Relaxed point defects in RuSi64 (P-43m)

Each is one defect in a periodic cell, named by the atoms that it adds and removes. Nearby atoms may have rearranged, and its site needn't be the most stable one. Unless it was free, the lattice is the bulk crystal's, which may come from another functional.

One interstitial H atom (HRu2Si128, net moment 1 μB), relaxed in r2SCAN with the lattice free:
131
Lattice="-0.0023 10.8943 0.0025 10.9004 -0.0023 -0.0102 0.0204 -0.0049 -21.802" pbc="T T T"
Si 4.122 4.086 -20.454
Si 6.832 6.793 -20.455
Si 1.437 1.403 -20.397
Si 6.848 1.357 -20.448
Si 9.559 4.065 -20.449
Si 1.389 6.809 -20.44
Si 4.101 9.522 -20.445
Si 9.522 9.478 -20.407
Si 0.026 -0.002 -19.081
Si 2.782 2.746 -19.06
Si 8.195 2.719 -19.081
Si 0.026 5.436 -19.084
Si 5.477 5.438 -19.085
Si 8.187 8.131 -19.071
Si 2.753 8.16 -19.078
Si 5.474 10.887 -19.092
Si 4.123 1.355 -17.718
Si 9.562 1.357 -17.732
Si 1.383 4.078 -17.713
Si 6.836 4.079 -17.718
Si 4.115 6.797 -17.724
Si 9.57 6.786 -17.719
Si 1.389 9.527 -17.73
Si 6.852 9.53 -17.74
Si 2.746 0.001 -16.366
Si 5.477 2.717 -16.354
Si 2.751 5.434 -16.361
Si 8.203 5.433 -16.355
Si 0.024 8.171 -16.361
Si 5.51 8.156 -16.395
Si 8.202 10.887 -16.361
Si 0.026 2.709 -16.347
Si 4.183 9.554 -15.067
Si 1.379 1.34 -14.972
Si 6.844 1.358 -14.997
Si 4.105 4.071 -14.993
Si 9.575 4.083 -14.995
Si 1.387 6.801 -15.012
Si 6.836 6.795 -14.999
Si 9.551 9.509 -14.996
Si 2.876 8.138 -13.762
Si 5.476 0.007 -13.63
Si 2.735 2.719 -13.627
Si 8.195 2.729 -13.641
Si 5.474 5.43 -13.637
Si 0.018 5.465 -13.616
Si 8.185 8.159 -13.633
Si 10.891 10.87 -13.626
Si 1.551 9.483 -12.44
Si 4.075 1.343 -12.265
Si 9.543 1.386 -12.274
Si 1.378 4.091 -12.269
Si 6.821 4.068 -12.269
Si 4.121 6.797 -12.273
Si 9.532 6.809 -12.253
Si 6.832 9.528 -12.271
H 1.145 7.94 -12.035
Ru 0.118 10.582 -11.013
Si 8.173 0.009 -10.909
Si 5.441 2.717 -10.91
Si 10.907 2.75 -10.908
Si 8.169 5.44 -10.906
Si 2.719 5.468 -10.904
Si 5.459 8.175 -10.908
Si 10.847 8.184 -10.853
Si 2.72 10.876 -10.878
Si 4.084 4.092 -9.554
Si 6.801 6.795 -9.55
Si 1.37 1.39 -9.529
Si 6.814 1.375 -9.544
Si 9.535 4.093 -9.537
Si 1.347 6.816 -9.523
Si 4.087 9.517 -9.535
Si 9.429 9.559 -9.435
Si 10.903 0.007 -8.175
Si 2.734 2.731 -8.175
Si 8.175 2.731 -8.18
Si 5.443 5.443 -8.179
Si 10.901 5.444 -8.171
Si 2.724 8.164 -8.17
Si 5.454 10.889 -8.184
Si 8.142 8.127 -8.147
Si 4.091 1.357 -6.823
Si 9.538 1.375 -6.819
Si 1.363 4.079 -6.809
Si 6.811 4.087 -6.819
Si 4.086 6.805 -6.812
Si 9.546 6.801 -6.805
Si 1.363 9.531 -6.816
Si 6.804 9.528 -6.808
Si 2.724 0.004 -5.455
Si 5.449 2.721 -5.463
Si 2.726 5.44 -5.455
Si 8.171 5.448 -5.455
Si 5.446 8.167 -5.451
Si 10.901 8.175 -5.453
Si 8.181 10.889 -5.458
Si 0.003 2.724 -5.44
Si 1.368 1.363 -4.078
Si 6.807 1.353 -4.107
Si 4.092 4.082 -4.095
Si 9.543 4.095 -4.099
Si 1.36 6.797 -4.097
Si 6.81 6.807 -4.092
Si 4.093 9.537 -4.098
Si 9.537 9.53 -4.083
Si 8.149 2.747 -2.764
Si 2.754 8.141 -2.758
Si 0.005 0 -2.724
Si 5.454 -0.002 -2.728
Si 2.733 2.726 -2.731
Si 0.002 5.449 -2.717
Si 5.452 5.444 -2.732
Si 8.173 8.165 -2.734
Si 4.083 1.361 -1.37
Si 9.494 1.407 -1.423
Si 1.368 4.075 -1.366
Si 6.81 4.088 -1.368
Si 4.097 6.801 -1.365
Si 9.539 6.817 -1.372
Si 1.414 9.481 -1.414
Si 6.825 9.53 -1.37
Ru 0.008 0.002 -0.004
Si 8.183 -0.002 -0.01
Si 0.004 2.722 -0.002
Si 5.456 2.716 -0.009
Si 2.725 5.447 -0.005
Si 8.184 5.442 -0.01
Si 0.009 8.171 -0.004
Si 5.454 8.173 -0.007
Si 2.726 10.891 -0.005
